Relaxed point defects in CaHf2SiO7 (Cmcm)

Each is one defect in a periodic cell, named by the atoms that it adds and removes. Nearby atoms may have rearranged, and its site needn't be the most stable one. Unless it was free, the lattice is the bulk crystal's, which may come from another functional.

Cl in place of one O atom (Ca8ClHf16O55Si8, charge -1), loosely relaxed in r2SCAN:
88
Lattice="-7.1492 0 6.8457 -7.1492 0 -6.8457 0 -9.7057 6.8457" pbc="T T T"
O -7.161 -1.459 -5.121
Si -10.707 -0.002 -3.414
O -4.858 -1.264 -3.224
O -9.414 -1.236 -3.196
O -7.122 -4.299 -1.707
Hf -8.795 -2.666 -1.703
Hf -5.499 -2.639 -1.704
O -7.146 -1.506 -1.707
O -8.416 -6.105 -0.214
O -5.843 -6.082 -0.202
O -4.849 -1.253 -0.198
O -2.267 -1.264 -0.166
O -12.03 -1.242 -0.212
O -9.43 -1.227 -0.233
Si -7.154 -4.838 0.006
Ca -3.554 -4.836 0.037
Si -10.716 -0.017 -0.027
Si -3.531 -0.036 0.049
Ca -0.022 0.001 0.007
O -8.458 -3.6 0.204
O -5.861 -3.604 0.224
Hf -5.408 -7.109 1.59
O -7.108 -8.161 1.713
Hf -8.782 -7.044 1.709
O -3.517 -6.377 1.698
O -10.704 -6.312 1.71
O -7.235 -5.346 1.722
O -10.759 -3.319 1.655
Hf -12.4 -2.195 1.692
Hf -9.124 -2.151 1.674
Hf -5.26 -2.177 1.712
O -7.202 -1.448 1.688
O -3.535 -0.57 1.736
O -10.716 -0.547 1.697
O -3.617 -3.334 1.793
Hf -1.93 -2.217 1.751
O -9.399 -8.45 3.224
O -12.986 -3.617 3.207
O -8.655 -3.552 3.201
O -1.255 -3.613 3.216
O -6.103 -3.456 3.157
O -4.845 -8.504 3.251
Ca -7.143 -9.685 3.432
Si -14.258 -4.856 3.429
Ca -3.251 -4.88 3.442
Ca -10.757 -4.825 3.42
Si -7.404 -4.644 3.352
Si -10.708 -0.012 3.428
Ca -7.166 -0.009 3.428
O -12.959 -6.08 3.637
O -8.467 -6.039 3.628
O -9.431 -1.228 3.625
O -4.882 -1.224 3.626
O -1.227 -6.121 3.651
Cl -5.659 -5.9 3.779
O -10.717 -9.148 5.129
O -7.116 -8.194 5.134
Hf -12.357 -7.512 5.101
Hf -9.048 -7.489 5.142
O -7.284 -4.232 5.119
O -3.576 -3.326 5.099
Hf -5.52 -2.682 5.096
O -3.513 -9.223 5.176
Hf -1.888 -7.522 5.154
O -10.715 -6.368 5.156
O -3.56 -6.45 5.162
O -10.74 -3.382 5.162
Hf -8.83 -2.603 5.182
O -7.156 -1.498 5.152
Hf -5.132 -7.74 5.287
O -8.416 -6.101 6.636
O -5.824 -6.112 6.657
Ca -7.192 -9.701 6.837
Ca -3.603 -4.859 6.8
Si -7.161 -4.856 6.854
O -12 -8.483 7.029
O -9.411 -8.468 7.042
O -5.887 -3.621 7.033
O -2.244 -8.487 7.089
O -8.474 -3.623 7.107
O -4.816 -8.526 7.162
O -7.093 -8.2 8.56
Hf -8.756 -7.083 8.558
Hf -5.473 -7.025 8.571
O -7.138 -5.409 8.567
O -9.413 -8.468 10.067
O -4.837 -8.453 10.061
O -7.094 -8.246 11.985

Cl in place of one O atom (Ca8ClHf16O55Si8, atomic moments summing to 0.7 μB), loosely relaxed in r2SCAN:
88
Lattice="-7.1492 0 6.8457 -7.1492 0 -6.8457 0 -9.7057 6.8457" pbc="T T T"
O -7.167 -1.463 -5.125
Si -10.708 -0.002 -3.426
O -4.858 -1.268 -3.23
O -9.427 -1.241 -3.192
O -7.133 -4.306 -1.717
Hf -8.81 -2.642 -1.711
Hf -5.498 -2.641 -1.712
O -7.154 -1.536 -1.723
O -9.438 -1.238 -0.26
O -8.428 -6.108 -0.226
O -5.843 -6.103 -0.187
O -12.023 -1.255 -0.238
O -4.848 -1.261 -0.207
O -2.265 -1.265 -0.177
Si -7.169 -4.842 0
Ca -3.573 -4.836 0.019
Si -10.71 -0.034 -0.045
Si -3.533 -0.043 0.04
Ca -0.044 -0.003 0.006
O -8.478 -3.598 0.177
O -5.866 -3.613 0.209
Hf -5.376 -7.192 1.554
O -10.76 -3.326 1.646
O -7.11 -8.139 1.721
Hf -8.795 -7.04 1.702
O -10.709 -6.298 1.704
O -3.523 -6.337 1.693
O -7.268 -5.322 1.712
Hf -12.403 -2.208 1.691
Hf -9.124 -2.158 1.667
Hf -5.265 -2.194 1.7
Hf -1.932 -2.217 1.744
O -7.201 -1.455 1.67
O -10.718 -0.57 1.681
O -3.539 -0.588 1.729
O -3.612 -3.343 1.784
O -9.405 -8.458 3.2
O -4.828 -8.503 3.211
O -12.994 -3.622 3.202
O -1.276 -3.622 3.218
O -8.66 -3.544 3.204
O -6.098 -3.454 3.167
Si -7.413 -4.641 3.345
Ca -7.113 -9.681 3.444
Si -14.269 -4.862 3.42
Ca -3.246 -4.895 3.425
Ca -10.764 -4.827 3.412
Si -10.707 -0.023 3.42
Ca -7.165 -0.017 3.414
O -12.97 -6.093 3.625
O -1.248 -6.123 3.628
O -8.487 -6.032 3.615
O -9.43 -1.231 3.623
O -4.883 -1.226 3.627
Cl -5.677 -5.926 3.73
O -10.723 -9.146 5.117
O -7.138 -8.157 5.119
Hf -12.361 -7.507 5.075
Hf -9.053 -7.495 5.123
Hf -1.9 -7.543 5.143
O -10.726 -6.367 5.147
O -7.276 -4.236 5.111
O -3.594 -3.405 5.077
Hf -5.52 -2.642 5.094
O -7.171 -1.511 5.148
O -3.508 -9.223 5.165
O -3.542 -6.453 5.154
O -10.742 -3.392 5.153
Hf -8.845 -2.613 5.177
Hf -5.142 -7.748 5.292
O -8.434 -6.103 6.635
O -5.831 -6.127 6.655
Ca -7.168 -9.7 6.802
Si -7.17 -4.861 6.844
Ca -3.62 -4.871 6.803
O -12 -8.515 7.016
O -9.421 -8.482 7.047
O -5.885 -3.625 7.009
O -2.232 -8.499 7.084
O -8.483 -3.628 7.095
O -4.797 -8.52 7.172
O -7.111 -8.198 8.547
Hf -8.766 -7.103 8.535
Hf -5.473 -7.05 8.56
O -7.141 -5.416 8.558
O -9.408 -8.483 10.045
O -4.842 -8.46 10.043
O -7.102 -8.257 11.977

Cl in place of one O atom (Ca8ClHf16O55Si8, charge +1), loosely relaxed in r2SCAN:
88
Lattice="-7.1492 0 6.8457 -7.1492 0 -6.8457 0 -9.7057 6.8457" pbc="T T T"
O -7.168 -1.46 -5.133
Si -10.703 -0.006 -3.427
O -4.873 -1.255 -3.23
O -9.424 -1.243 -3.196
O -7.135 -4.294 -1.717
Hf -8.81 -2.64 -1.711
Hf -5.502 -2.638 -1.711
O -7.155 -1.521 -1.721
O -9.438 -1.241 -0.252
O -8.428 -6.099 -0.239
O -5.845 -6.102 -0.197
O -12.024 -1.254 -0.238
O -2.269 -1.261 -0.184
O -4.864 -1.248 -0.206
Si -7.17 -4.834 -0.002
Ca -3.575 -4.835 0.015
Si -10.709 -0.036 -0.045
Ca -7.232 -0.019 -0.01
Si -3.532 -0.044 0.041
Ca -0.022 -0.011 0.003
O -8.476 -3.595 0.185
O -5.867 -3.613 0.214
Hf -5.382 -7.187 1.539
O -7.109 -8.143 1.717
Hf -8.794 -7.042 1.697
O -10.71 -6.307 1.702
O -3.521 -6.341 1.69
O -7.268 -5.332 1.712
O -10.761 -3.323 1.654
Hf -12.407 -2.217 1.69
Hf -9.128 -2.165 1.679
Hf -5.269 -2.207 1.702
Hf -1.928 -2.222 1.738
O -7.205 -1.451 1.681
O -10.72 -0.562 1.684
O -3.54 -0.583 1.726
O -3.611 -3.337 1.775
O -9.392 -8.458 3.207
O -4.843 -8.49 3.239
O -12.994 -3.622 3.197
O -8.663 -3.55 3.204
O -1.276 -3.622 3.21
O -6.096 -3.459 3.162
Si -7.413 -4.641 3.347
Ca -7.131 -9.692 3.416
Si -14.268 -4.855 3.42
Ca -3.248 -4.887 3.417
Ca -10.77 -4.827 3.412
Si -10.715 -0.014 3.42
Ca -7.15 -0.025 3.416
O -12.973 -6.092 3.632
O -1.251 -6.115 3.637
O -8.476 -6.04 3.628
O -9.44 -1.224 3.633
O -4.882 -1.225 3.626
Cl -5.68 -5.931 3.722
O -10.712 -9.144 5.115
O -7.099 -8.232 5.139
Hf -12.357 -7.505 5.073
Hf -9.045 -7.481 5.119
Hf -1.865 -7.525 5.139
O -10.71 -6.377 5.146
O -7.267 -4.235 5.11
O -3.593 -3.412 5.076
Hf -5.517 -2.635 5.094
O -7.174 -1.514 5.147
O -3.546 -9.201 5.17
O -3.543 -6.465 5.165
O -10.747 -3.389 5.152
Hf -8.848 -2.612 5.176
Hf -5.125 -7.705 5.311
O -8.422 -6.109 6.621
O -5.827 -6.136 6.642
Si -7.169 -4.857 6.84
Ca -3.613 -4.86 6.813
O -11.996 -8.512 7.012
O -9.407 -8.484 7.035
O -5.88 -3.631 7.013
O -4.812 -8.519 7.148
O -2.23 -8.492 7.066
O -8.483 -3.634 7.096
O -7.114 -8.204 8.547
Hf -8.766 -7.104 8.535
Hf -5.478 -7.051 8.572
O -7.137 -5.427 8.555
O -4.838 -8.458 10.042
O -9.408 -8.475 10.059
O -7.103 -8.267 11.977
